Crystal record: Al2PoTe2 (Imm2)

This crystal was built from In2STe2 (Imm2; itself a constructed crystal) by replacing In by Al, then replacing S by Po.

We optimised the atoms and lattice with plane-wave HSE06 in VASP, keeping the symmetry. We then ran RPA@r2SCAN (VASP) on the result. For comparison we relaxed it with r2SCAN (VASP).

Computing times, on virtual CPUs of a shared Intel Xeon server
Method | k-points | One run
HSE06 (VASP) | 3×3×3 | 7 min on 1 CPU
r2SCAN (VASP) | 7×7×7 | 3.3 min on 1 CPU
rMGGAC (VASP) | 7×7×7 | 2.2 min on 2 CPUs
HSEsol (VASP) | 4×4×4 | 2.5 min on 12 CPUs
RPA@r2SCAN (VASP) | n/a | 2.5 h on 16 CPUs
One run is the wall time to compute the 5-atom cell from scratch, at fixed geometry with those k-points, plus any analysis of its bands, orbitals and charges, which differs between methods. Semilocal runs correct the energies, forces and stresses of HSE06 (VASP) and HSEsol (VASP) for a coarse k-mesh, and a single run's time leaves them out. The RPA's time for a cell covers about twenty starts of its program, on the primitive cell and several k-meshes, which count as one run.

Spin-orbit coupling is left out of the properties listed below, though the crystal holds Te. The RPA's numerical error is about 5 meV per atom in a crystal with a clear gap and 15 in one without, or at times three times that, so it doesn't resolve smaller differences. Spin-orbit coupling splits the 6p bands of Po by 2 eV or more, so the gaps, masses and densities of states of a method without it are rough. The HSE06 k-mesh is coarse, which can put its gap about 0.1 eV off.

The crystal is orthorhombic (Imm2). Its primitive cell in extended XYZ format, in Å:
5
Lattice="-4.2011 0 0 0 0 -6.1761 2.1006 -6.4312 -3.0881" pbc="T T T"
Po 0 0 -1.508
Al 0 -2.086 -6.074
Al -2.101 -4.345 -2.986
Te 0 -4.334 -7.504
Te -2.101 -2.097 -4.416

At 0 K, PBEsol in the program VASP finds no imaginary vibration at the zone centre.

Property | Method and value
Band gap (eV) | HSE06 gives 1.23, r2SCAN gives 0.92
Formation energy (eV/atom) | HSE06 gives −0.480, r2SCAN gives −0.458, RPA@r2SCAN gives −0.540
Volume per atom (Å³) | HSE06 gives 33.37, r2SCAN gives 33.54
Bulk modulus (GPa) | HSE06 gives 23, r2SCAN gives 25

In HSE06 the gap is indirect; the conduction edge is mainly Te s and Al s. Local-orbital optB88-vdW in the program SIESTA disagrees on the band gap, giving 0.32 eV. PBEsol in the program VASP disagrees on the band gap, giving 0.38 eV. The machine-learned potential PET-MAD-S 1.6+D3(BJ) has no result, as it shrinks the cell's volume by over 3%, and such a cell with this element isn't given.